Relaxed surfaces of CdP2Se3 (P3)

Miller indices refer to the conventional cell with roughly a = 6.5 Å, c = 18.7 Å. A slab's termination, or an adsorbate's site, needn't be the most stable one. Unless it was free, the lattice is the bulk crystal's, which may come from another functional.

A (0001) slab (4 Cd, 8 P and 12 Se atoms), relaxed in r2SCAN with the first 4 atoms held:
24
Lattice="6.553 0 0 -3.2765 5.6751 0 0 0 30.1629" pbc="T T F"
P 3.841 0.761 14.298
P 2.015 1.968 14.298
P 3.974 2.946 14.298
P 3.277 1.892 16.089
Se 1.059 1.974 7.18
Se -2.097 3.772 7.18
Se 1.038 5.605 7.18
P 0 3.783 7.819
Cd 0 0 8.932
Cd 3.277 1.892 8.97
P 0 3.783 10.082
Se -1.036 1.961 10.723
Se 2.096 3.797 10.723
Se -1.06 5.592 10.723
Se 1.034 1.822 19.432
Se -2.215 3.868 19.432
Se 1.181 5.66 19.432
P 0 0 20.074
Cd 3.277 1.892 21.18
Cd 0 3.783 21.224
P 0 0 22.336
Se 2.097 0.014 22.974
Se 5.493 1.809 22.974
Se 2.24 3.852 22.974

A (0001) slab (4 Cd, 8 P and 12 Se atoms), relaxed in r2SCAN with the first 10 atoms held:
24
Lattice="6.553 0 0 -3.2765 5.6751 0 0 0 30.3253" pbc="T T F"
Se 1.079 1.983 14.236
Se -2.098 3.75 14.236
Se 1.02 5.618 14.236
P 0 3.783 14.874
Cd 0 0 15.958
Cd 3.277 1.892 16.058
P 0 3.783 17.138
Se -1.02 1.951 17.779
Se 2.097 3.817 17.779
Se -1.077 5.583 17.779
Se 1.03 1.826 7.176
Se -2.211 3.87 7.176
Se 1.18 5.655 7.176
P 0 0 7.814
Cd 3.277 1.892 8.913
Cd 0 3.783 8.979
P 0 0 10.079
Se 2.098 0.023 10.719
Se 5.484 1.805 10.719
Se 2.248 3.847 10.719
P 3.854 0.768 21.342
P 2.014 1.953 21.342
P 3.961 2.954 21.342
P 3.277 1.892 23.133
